Crystal record: Li4CuNBrCl (Imm2)

This crystal was built from Li4CuNBr2 (Immm; itself a constructed crystal) by replacing 50% of the Br by Cl in an ordered pattern.

How was it computed?
The geometry is from HSE06 (our DFT code, 420 eV cutoff) under symmetry constraints. Values from r2SCAN (our DFT code) and the machine-learned potential MACE-MPA-0+D3(BJ) follow a separate relaxation.

Computing times, on virtual CPUs of a shared Intel Xeon server
Method | k-points | One run
HSE06 (our DFT code) | 7×7×7 | 2.5 min on 4 CPUs
r2SCAN (our DFT code) | 7×7×7 | 2.8 min on 1 CPU
r2SCAN+D3(BJ) (GPAW) | 7×7×7 | not given
SCAN+rVV10 (VASP) | 7×7×7 | not given
HISS (our DFT code) | 4×4×4 | 2.7 min on 1 CPU
MACE-MPA-0+D3(BJ) | n/a | under 1 s on 1 CPU
One run is the wall time to compute the 8-atom cell from scratch, at fixed geometry with those k-points, plus any analysis of its bands, orbitals and charges, which differs between methods. Semilocal runs correct the energies, forces and stresses of HISS (our DFT code) for a coarse k-mesh, and a single run's time leaves them out.

The formation energy's elemental references include the Br2 molecule.

What does the calculation predict?
Property | HSE06 | r2SCAN | MACE-MPA-0+D3(BJ)
Band gap (eV) | 2.51 | 1.46 | n/a
Formation energy (eV/atom) | −1.063 | −1.135 | −1.120
Volume per atom (Å³) | 16.44 | 16.39 | 15.64
Bulk modulus (GPa) | n/a | n/a | 36
Shear modulus (GPa) | n/a | n/a | 20
Debye temperature from elasticity (K) | n/a | n/a | 349

What is known of its stability?
At 0 K, HSE06 finds no imaginary vibration at the zone centre. Its HSE06 energy of mixing from Li4CuNBr2 and Li4CuNCl2 in the Immm structure is +4 meV/atom.

Where are the atoms?
{"space_group": "Imm2 (No. 44)", "abc_angstrom": [3.678, 6.096, 11.736], "angles": [90, 90, 90], "sites": [["Li", "4d", 0, 0.2758, 0.6224], ["Li", "4d", 0, 0.2881, 0.3746], ["N", "2b", 0.5, 0, 0.0005], ["Cu", "2a", 0, 0, 0.0011], ["Cl", "2b", 0, 0.5, 0.1842], ["Br", "2b", 0.5, 0, 0.3203]]}